Relaxed crystal structures

CaLaAl3O7 (P21), relaxed in r2SCAN:
{"group": "P2_1", "cell": {"a": 5.156, "b": 7.806, "c": 7.794, "beta": 90.35}, "sites": [["Ca", "2a", 0.0207, 0, 0.4196], ["La", "2a", 0.0047, 0.6761, 0.0959], ["Al", "2a", 0.4633, 0.1938, 0.5991], ["Al", "2a", 0.4579, 0.4811, 0.8854], ["Al", "2a", 0.5006, 0.8363, 0.7569], ["O", "2a", 0.2063, 0.9732, 0.1055], ["O", "2a", 0.2005, 0.692, 0.3875], ["O", "2a", 0.3107, 1.004, 0.6725], ["O", "2a", 0.2982, 0.4149, 0.0764], ["O", "2a", 0.3173, 0.2329, 0.4002], ["O", "2a", 0.3062, 0.6797, 0.8534], ["O", "2a", 0.3183, 0.3484, 0.7313]]}

La2Be2GeO7 (P-421m), relaxed in r2SCAN:
{"group": "P-42_1m", "cell": {"a": 7.69, "c": 4.96}, "sites": [["La", "4e", 0.161, 0.661, 0.4984], ["Be", "4e", 0.3677, 0.8677, 0.0363], ["Ge", "2a", 0, 0, 0], ["O", "2c", 0, 0.5, 0.8355], ["O", "4e", 0.3579, 0.8579, 0.7188], ["O", "8f", 0.077, 0.1737, 0.8022]]}

BaLaGa3O7 (Cmm2), relaxed in r2SCAN:
{"group": "Cmm2", "cell": {"a": 11.484, "b": 11.645, "c": 5.425}, "sites": [["Ba", "4e", 0, 0.1625, 0], ["La", "4d", 0.3384, 0, 0.0169], ["Ga", "4c", 0.25, 0.25, 0.4978], ["Ga", "4d", 0.149, 0, 0.4744], ["Ga", "4e", 0, 0.3609, 0.5368], ["O", "2a", 0, 0, 0.356], ["O", "2b", 0, 0.5, 0.707], ["O", "4d", 0.1598, 0, 0.8055], ["O", "4e", 0, 0.3749, 0.2034], ["O", "8f", 0.1274, 0.2954, 0.6932], ["O", "8f", 0.2168, 0.1229, 0.3014]]}

SrLaAl3O7 (Cmm2), relaxed in r2SCAN:
{"group": "Cmm2", "cell": {"a": 11.123, "b": 11.2, "c": 5.227}, "sites": [["Sr", "4d", 0.161, 0, 0], ["La", "4e", 0, 0.3363, 0.0177], ["Al", "4c", 0.25, 0.25, 0.5092], ["Al", "4d", 0.3569, 0, 0.5469], ["Al", "4e", 0, 0.1432, 0.4716], ["O", "2a", 0, 0, 0.3467], ["O", "2b", 0, 0.5, 0.6903], ["O", "4d", 0.3665, 0, 0.2148], ["O", "4e", 0, 0.1498, 0.8023], ["O", "8f", 0.1238, 0.2136, 0.319], ["O", "8f", 0.2084, 0.3743, 0.6949]]}

SrLaGa3O7 (Cmm2), relaxed in r2SCAN:
{"group": "Cmm2", "cell": {"a": 11.4, "b": 11.38, "c": 5.339}, "sites": [["Sr", "4e", 0, 0.1616, 0], ["La", "4d", 0.3365, 0, 0.0172], ["Ga", "4c", 0.25, 0.25, 0.5101], ["Ga", "4d", 0.1441, 0, 0.4751], ["Ga", "4e", 0, 0.3563, 0.5423], ["O", "2a", 0, 0, 0.3267], ["O", "2b", 0, 0.5, 0.7073], ["O", "4d", 0.1486, 0, 0.8122], ["O", "4e", 0, 0.3683, 0.2044], ["O", "8f", 0.1264, 0.2916, 0.7122], ["O", "8f", 0.2161, 0.1241, 0.3041]]}
